Relaxed structures from a DFT study of Na on Mo's site in free-standing monolayer 2H-MoS2

They can include metastable forms and reference structures, such as a clean host or a free molecule. Learned potentials proposed many of the starting structures, and made any amorphous part.

A slab (Mo35NaS72, charge -2, net moment 1 μB), relaxed in HSE06:
108
Lattice="18.902 0 0 -9.451 16.3696 0 0 0 19" pbc="T T F"
S 0 2.069 7.901
S -1.588 4.638 7.946
S 1.589 4.638 7.946
S -3.154 7.3 7.945
S 0 7.32 7.94
S 3.154 7.3 7.945
S -4.71 9.992 7.944
S -1.569 10.01 7.943
S 1.569 10.01 7.943
S 4.71 9.992 7.944
S -3.119 12.712 7.941
S 0 12.724 7.943
S 3.119 12.712 7.941
S -7.69 15.357 7.918
S -4.645 15.425 7.943
S -1.555 15.449 7.945
S 1.555 15.449 7.945
S 4.646 15.425 7.943
S 7.691 15.357 7.918
S 3.106 1.796 7.984
S 6.296 1.816 7.953
S 9.451 1.818 7.952
S 12.607 1.816 7.953
S 15.797 1.796 7.984
S 4.723 4.541 7.953
S 7.875 4.544 7.951
S 11.027 4.544 7.951
S 14.18 4.541 7.953
S 6.302 7.272 7.952
S 9.451 7.271 7.951
S 12.601 7.272 7.952
S 7.876 10.001 7.952
S 11.026 10.001 7.952
S -6.245 12.683 7.95
S 6.246 12.683 7.95
S 9.451 12.756 7.973
Na 0 0.026 9.501
Mo 4.716 2.72 9.498
Mo 7.874 2.726 9.498
Mo 11.028 2.726 9.498
Mo 14.187 2.72 9.498
Mo -1.559 2.85 9.499
Mo 1.56 2.85 9.499
Mo -3.165 5.5 9.498
Mo 0 5.532 9.498
Mo 3.165 5.5 9.498
Mo 6.3 5.453 9.498
Mo 9.451 5.453 9.497
Mo 12.602 5.453 9.498
Mo -4.723 8.188 9.497
Mo -1.575 8.208 9.497
Mo 1.575 8.208 9.497
Mo 4.723 8.188 9.497
Mo 7.877 8.18 9.498
Mo 11.026 8.181 9.498
Mo -6.274 10.881 9.498
Mo -3.134 10.904 9.497
Mo 0 10.914 9.497
Mo 3.135 10.904 9.497
Mo 6.274 10.881 9.498
Mo 9.451 10.914 9.498
Mo -7.797 13.594 9.499
Mo -4.669 13.608 9.498
Mo -1.559 13.629 9.497
Mo 1.56 13.629 9.497
Mo 4.669 13.608 9.498
Mo 7.798 13.594 9.499
Mo -6.213 16.287 9.499
Mo 6.213 16.287 9.499
Mo -3.109 16.358 9.498
Mo 0 16.363 9.497
Mo 3.109 16.358 9.498
S 3.107 1.797 11.014
S 6.296 1.816 11.044
S 9.451 1.818 11.043
S 12.606 1.816 11.044
S 15.796 1.797 11.014
S 4.723 4.542 11.043
S 7.875 4.544 11.044
S 11.027 4.544 11.044
S 14.179 4.542 11.043
S 6.301 7.272 11.043
S 9.451 7.271 11.044
S 12.601 7.272 11.043
S 7.876 10 11.044
S 11.027 10 11.044
S -6.244 12.682 11.047
S 6.245 12.682 11.047
S 9.451 12.755 11.025
S 0 2.071 11.1
S -1.588 4.639 11.051
S 1.589 4.639 11.051
S -3.154 7.301 11.05
S 0 7.321 11.055
S 3.154 7.301 11.05
S -4.709 9.992 11.051
S -1.569 10.01 11.051
S 1.569 10.01 11.051
S 4.709 9.992 11.051
S -3.118 12.711 11.054
S 0 12.723 11.051
S 3.118 12.711 11.054
S -7.689 15.356 11.082
S -4.644 15.425 11.054
S -1.554 15.449 11.05
S 1.555 15.449 11.05
S 4.644 15.425 11.054
S 7.689 15.356 11.082

A slab (Mo35NaS72, charge +1), relaxed in rev-vdW-DF2:
108
Lattice="19.0201 0 0 -9.5101 16.4719 0 0 0 19" pbc="T T F"
S 3.148 1.818 7.949
S 6.343 1.837 7.93
S 9.511 1.837 7.932
S 12.677 1.837 7.934
S -0.001 2.053 7.889
S 4.762 4.575 7.93
S 7.929 4.578 7.931
S 11.092 4.577 7.933
S 14.258 4.575 7.933
S -1.606 4.652 7.933
S 1.605 4.652 7.932
S -3.176 7.34 7.929
S 3.176 7.34 7.927
S 6.346 7.318 7.931
S 9.51 7.317 7.932
S 12.675 7.317 7.933
S 0 7.351 7.925
S -4.741 10.051 7.928
S -1.58 10.068 7.929
S 1.581 10.069 7.929
S 4.741 10.052 7.928
S 7.929 10.06 7.931
S 11.091 10.06 7.932
S -6.284 12.754 7.931
S -3.143 12.796 7.924
S 0.001 12.806 7.929
S 3.143 12.797 7.926
S 6.284 12.756 7.933
S 9.509 12.835 7.949
S -7.733 15.445 7.886
S 7.731 15.447 7.889
S -4.678 15.537 7.93
S 4.677 15.537 7.934
S -1.564 15.553 7.927
S 1.566 15.553 7.929
S 15.87 1.819 7.951
Na 0 0.001 9.499
Mo 6.379 0.004 9.5
Mo 9.51 0.003 9.502
Mo 12.641 0.004 9.504
Mo 4.752 2.743 9.5
Mo 7.927 2.749 9.501
Mo 11.093 2.749 9.503
Mo 14.268 2.743 9.504
Mo -1.573 2.836 9.502
Mo 1.572 2.836 9.501
Mo 0 5.543 9.502
Mo 3.193 5.523 9.501
Mo 6.344 5.49 9.501
Mo 9.51 5.491 9.502
Mo 12.676 5.49 9.503
Mo 15.827 5.523 9.503
Mo -1.586 8.248 9.503
Mo 1.586 8.248 9.502
Mo 4.757 8.235 9.501
Mo 7.928 8.233 9.501
Mo 11.092 8.233 9.502
Mo 14.263 8.234 9.503
Mo 6.324 10.946 9.502
Mo 12.696 10.946 9.501
Mo -3.159 10.974 9.502
Mo 0 10.981 9.502
Mo 3.159 10.974 9.502
Mo 9.51 10.985 9.501
Mo -7.84 13.692 9.499
Mo -4.71 13.701 9.5
Mo -1.574 13.721 9.501
Mo 1.574 13.721 9.503
Mo 4.71 13.7 9.503
Mo 7.84 13.693 9.503
Mo -6.267 16.416 9.5
Mo 6.268 16.416 9.501
S 3.149 1.818 11.051
S 6.343 1.837 11.07
S 9.509 1.837 11.072
S 12.677 1.837 11.074
S 15.872 1.817 11.054
S 0 2.051 11.113
S 4.762 4.574 11.07
S 7.928 4.577 11.071
S 11.091 4.578 11.073
S 14.258 4.575 11.074
S -1.605 4.652 11.072
S 1.607 4.651 11.07
S -3.176 7.34 11.077
S 3.176 7.339 11.075
S 6.345 7.318 11.071
S 9.51 7.317 11.072
S 12.674 7.318 11.073
S 0 7.351 11.079
S -4.742 10.052 11.076
S -1.581 10.069 11.075
S 1.581 10.069 11.075
S 4.742 10.051 11.076
S 7.929 10.061 11.071
S 11.091 10.061 11.072
S -6.285 12.756 11.069
S -3.144 12.797 11.077
S -0.001 12.807 11.075
S 3.143 12.796 11.079
S 6.284 12.755 11.071
S 9.511 12.836 11.052
S -7.732 15.446 11.111
S 7.735 15.446 11.114
S -4.678 15.537 11.069
S 4.679 15.537 11.072
S -1.566 15.553 11.075
S 1.565 15.553 11.077

A slab (Mo35NaS72, net moment 1 μB), relaxed in rev-vdW-DF2:
108
Lattice="19.0201 0 0 -9.5101 16.4719 0 0 0 19" pbc="T T F"
S 3.166 1.826 7.946
S 6.348 1.835 7.933
S 9.513 1.834 7.934
S 12.683 1.835 7.935
S -0.003 2.031 7.894
S 1.605 4.639 7.933
S 4.764 4.579 7.931
S 7.931 4.578 7.932
S 11.096 4.577 7.933
S 14.264 4.573 7.932
S -1.602 4.652 7.929
S -3.174 7.34 7.928
S 0 7.35 7.924
S 3.173 7.337 7.926
S 6.346 7.321 7.931
S 9.512 7.321 7.932
S 12.678 7.32 7.933
S 4.737 10.049 7.927
S -4.74 10.053 7.929
S -1.581 10.069 7.929
S 1.577 10.067 7.928
S 7.932 10.067 7.933
S 11.092 10.067 7.932
S -6.28 12.759 7.931
S -3.144 12.798 7.927
S -0.004 12.805 7.93
S 3.134 12.792 7.925
S 6.272 12.751 7.931
S 7.704 15.43 7.879
S -7.749 15.451 7.895
S -4.689 15.541 7.936
S 4.668 15.529 7.932
S -1.569 15.552 7.93
S 1.561 15.55 7.93
S 15.879 1.804 7.957
S 9.503 12.854 7.958
Mo 6.378 0.001 9.503
Mo 9.508 0.001 9.504
Mo 12.637 -0.002 9.503
Mo 4.76 2.749 9.501
Mo 11.097 2.748 9.502
Mo 14.276 2.743 9.501
Mo -1.55 2.838 9.5
Mo 1.592 2.818 9.5
Mo 7.93 2.75 9.502
Mo -3.188 5.522 9.501
Mo 0 5.541 9.5
Mo 3.19 5.523 9.5
Mo 6.347 5.493 9.5
Mo 9.513 5.493 9.501
Mo 12.68 5.49 9.501
Mo -4.755 8.236 9.501
Mo -1.585 8.249 9.501
Mo 1.585 8.247 9.5
Mo 4.754 8.234 9.499
Mo 7.928 8.236 9.5
Mo 11.094 8.237 9.501
Mo -6.321 10.95 9.502
Mo 6.317 10.944 9.5
Mo -3.158 10.975 9.502
Mo -0.002 10.98 9.502
Mo 3.154 10.97 9.501
Mo 9.513 10.993 9.501
Mo -7.824 13.71 9.501
Mo -4.711 13.701 9.503
Mo -1.575 13.721 9.504
Mo 1.568 13.718 9.503
Mo 4.699 13.694 9.502
Mo 7.82 13.686 9.502
Mo -6.272 16.442 9.502
Mo 6.253 16.405 9.5
Na 9.489 16.457 9.498
S 15.881 1.803 11.044
S 9.502 12.853 11.044
S 3.165 1.827 11.056
S 6.347 1.837 11.071
S 9.512 1.836 11.071
S 12.684 1.836 11.07
S -0.004 2.03 11.104
S 1.605 4.639 11.066
S 4.764 4.58 11.069
S 7.93 4.58 11.07
S 11.095 4.578 11.07
S 14.264 4.573 11.07
S -1.601 4.651 11.071
S -3.174 7.339 11.074
S 0.001 7.349 11.076
S 3.174 7.337 11.073
S 6.345 7.321 11.068
S 9.511 7.321 11.069
S 12.677 7.32 11.069
S 4.738 10.048 11.074
S -4.741 10.053 11.075
S -1.581 10.067 11.075
S 1.578 10.065 11.074
S 7.931 10.067 11.067
S 11.091 10.067 11.07
S 6.272 12.749 11.071
S -6.282 12.759 11.074
S -3.145 12.797 11.079
S -0.004 12.804 11.076
S 3.136 12.791 11.078
S 7.707 15.429 11.121
S -7.751 15.452 11.107
S -4.69 15.542 11.07
S 4.67 15.529 11.072
S -1.569 15.552 11.077
S 1.562 15.55 11.077

A slab (Mo35NaS72, charge -1, net moment 2 μB), relaxed in rev-vdW-DF2:
108
Lattice="19.0201 0 0 -9.5101 16.4719 0 0 0 19" pbc="T T F"
S 6.34 1.832 7.934
S 9.51 1.832 7.934
S 12.681 1.832 7.934
S 0 2.051 7.895
S 4.756 4.574 7.934
S 7.926 4.576 7.934
S 11.094 4.576 7.934
S 14.264 4.574 7.934
S -1.602 4.655 7.93
S 1.602 4.655 7.93
S -3.173 7.342 7.928
S 3.173 7.342 7.927
S 6.342 7.32 7.934
S 9.51 7.32 7.934
S 12.679 7.32 7.934
S 0 7.356 7.925
S -4.738 10.053 7.928
S -1.579 10.07 7.928
S 1.578 10.07 7.927
S 4.738 10.053 7.927
S 7.927 10.066 7.933
S 11.093 10.066 7.934
S -6.279 12.757 7.931
S -3.139 12.794 7.926
S 0 12.804 7.928
S 3.139 12.794 7.925
S 6.279 12.757 7.93
S -7.733 15.446 7.894
S 7.734 15.447 7.894
S -4.678 15.531 7.931
S -1.565 15.549 7.928
S 1.565 15.549 7.928
S 4.678 15.532 7.93
S 3.142 1.813 7.957
S 15.879 1.813 7.957
S 9.511 12.845 7.957
Na 0 0 9.498
Mo 4.75 2.742 9.501
Mo 7.926 2.746 9.501
Mo 11.095 2.746 9.501
Mo 14.271 2.742 9.501
Mo -1.57 2.844 9.5
Mo 1.571 2.844 9.5
Mo -3.187 5.529 9.501
Mo 3.187 5.529 9.501
Mo 6.341 5.49 9.501
Mo 9.51 5.491 9.501
Mo 12.679 5.49 9.501
Mo 0 5.551 9.501
Mo -4.753 8.237 9.502
Mo 4.753 8.237 9.501
Mo 7.926 8.235 9.501
Mo 11.094 8.235 9.501
Mo -1.584 8.253 9.501
Mo 1.585 8.253 9.501
Mo -6.315 10.948 9.501
Mo 6.315 10.948 9.5
Mo -3.155 10.973 9.502
Mo 0 10.981 9.502
Mo 3.155 10.973 9.501
Mo 9.51 10.988 9.501
Mo -7.832 13.69 9.5
Mo -4.703 13.697 9.502
Mo -1.57 13.718 9.502
Mo 1.57 13.718 9.501
Mo 4.703 13.697 9.501
Mo 7.832 13.69 9.5
Mo -6.262 16.41 9.501
Mo 6.262 16.409 9.5
Mo -3.129 16.467 9.501
Mo 0 16.469 9.502
Mo 3.129 16.467 9.501
S 3.141 1.813 11.044
S 15.88 1.813 11.044
S 9.51 12.845 11.044
S 6.339 1.833 11.068
S 9.51 1.833 11.068
S 12.681 1.832 11.068
S 0 2.049 11.104
S 4.756 4.574 11.068
S 7.926 4.576 11.068
S 11.094 4.576 11.068
S 14.264 4.573 11.068
S -1.601 4.655 11.071
S 1.602 4.654 11.071
S -3.173 7.342 11.075
S 3.173 7.342 11.074
S 6.342 7.32 11.067
S 9.51 7.32 11.068
S 12.678 7.319 11.068
S 0 7.356 11.077
S -4.738 10.053 11.075
S -1.579 10.07 11.075
S 1.579 10.07 11.075
S 4.738 10.053 11.074
S 7.927 10.066 11.067
S 11.093 10.066 11.068
S -6.28 12.758 11.072
S -3.139 12.794 11.078
S 0 12.804 11.075
S 3.14 12.794 11.077
S 6.28 12.758 11.071
S -7.735 15.447 11.106
S 7.735 15.447 11.105
S -4.679 15.532 11.072
S -1.565 15.549 11.075
S 1.565 15.549 11.075
S 4.679 15.531 11.071

A slab (Mo35NaS72, charge -2, net moment 1 μB), relaxed in rev-vdW-DF2:
108
Lattice="19.0201 0 0 -9.5101 16.4719 0 0 0 19" pbc="T T F"
S 6.333 1.827 7.931
S 9.511 1.828 7.932
S 12.687 1.827 7.933
S -0.001 2.084 7.889
S 4.75 4.569 7.933
S 7.923 4.572 7.932
S 11.097 4.571 7.932
S 14.269 4.568 7.934
S -1.6 4.669 7.927
S 1.599 4.67 7.926
S -3.173 7.347 7.925
S 3.173 7.348 7.925
S 6.339 7.317 7.932
S 9.51 7.315 7.931
S 12.681 7.316 7.931
S 0 7.367 7.922
S -4.739 10.056 7.922
S -1.579 10.074 7.923
S 1.58 10.074 7.924
S 4.739 10.057 7.924
S 7.923 10.06 7.931
S 11.096 10.06 7.93
S -6.294 12.765 7.929
S -3.142 12.793 7.92
S 0.001 12.805 7.923
S 3.143 12.794 7.922
S 6.293 12.765 7.931
S 9.509 12.821 7.944
S -7.75 15.461 7.902
S -4.678 15.525 7.922
S -1.565 15.546 7.924
S 1.567 15.546 7.925
S 4.679 15.525 7.925
S 7.749 15.461 7.905
S 3.122 1.808 7.963
S 15.896 1.808 7.965
Na 0 0.03 9.498
Mo 4.743 2.735 9.498
Mo 7.922 2.742 9.497
Mo 11.098 2.742 9.498
Mo 14.277 2.735 9.5
Mo -1.568 2.867 9.501
Mo 1.567 2.868 9.5
Mo -3.185 5.536 9.5
Mo 3.185 5.536 9.499
Mo 6.337 5.487 9.498
Mo 9.51 5.486 9.497
Mo 12.682 5.487 9.498
Mo 0 5.566 9.5
Mo -4.752 8.241 9.497
Mo 4.752 8.241 9.498
Mo 7.924 8.23 9.497
Mo 11.096 8.23 9.497
Mo -1.585 8.261 9.498
Mo 1.585 8.261 9.499
Mo -6.314 10.95 9.496
Mo 6.314 10.95 9.498
Mo -3.156 10.974 9.496
Mo 0 10.984 9.497
Mo 3.156 10.975 9.498
Mo 9.51 10.977 9.497
Mo -7.867 13.677 9.497
Mo -4.704 13.697 9.496
Mo -1.571 13.715 9.497
Mo 1.571 13.715 9.498
Mo 4.705 13.697 9.499
Mo 7.867 13.678 9.498
Mo -6.265 16.385 9.497
Mo 6.265 16.385 9.5
Mo -3.13 16.461 9.497
Mo 0 16.465 9.498
Mo 3.13 16.461 9.499
S 3.124 1.807 11.033
S 15.896 1.808 11.036
S 6.334 1.827 11.063
S 9.509 1.828 11.063
S 12.686 1.827 11.065
S 0.001 2.082 11.111
S 4.752 4.569 11.063
S 7.924 4.572 11.063
S 11.096 4.572 11.064
S 14.268 4.569 11.064
S -1.6 4.67 11.073
S 1.6 4.67 11.073
S -3.174 7.349 11.072
S 3.174 7.349 11.072
S 6.339 7.317 11.064
S 9.51 7.316 11.064
S 12.681 7.318 11.064
S 0 7.368 11.076
S -4.74 10.058 11.071
S -1.58 10.075 11.072
S 1.579 10.075 11.072
S 4.74 10.057 11.072
S 7.924 10.06 11.063
S 11.097 10.06 11.063
S -6.293 12.765 11.063
S -3.143 12.794 11.072
S -0.001 12.805 11.072
S 3.142 12.794 11.074
S 6.294 12.764 11.065
S 9.511 12.82 11.05
S -7.749 15.459 11.092
S -4.678 15.524 11.072
S -1.566 15.546 11.07
S 1.565 15.546 11.071
S 4.678 15.525 11.074
S 7.751 15.46 11.094
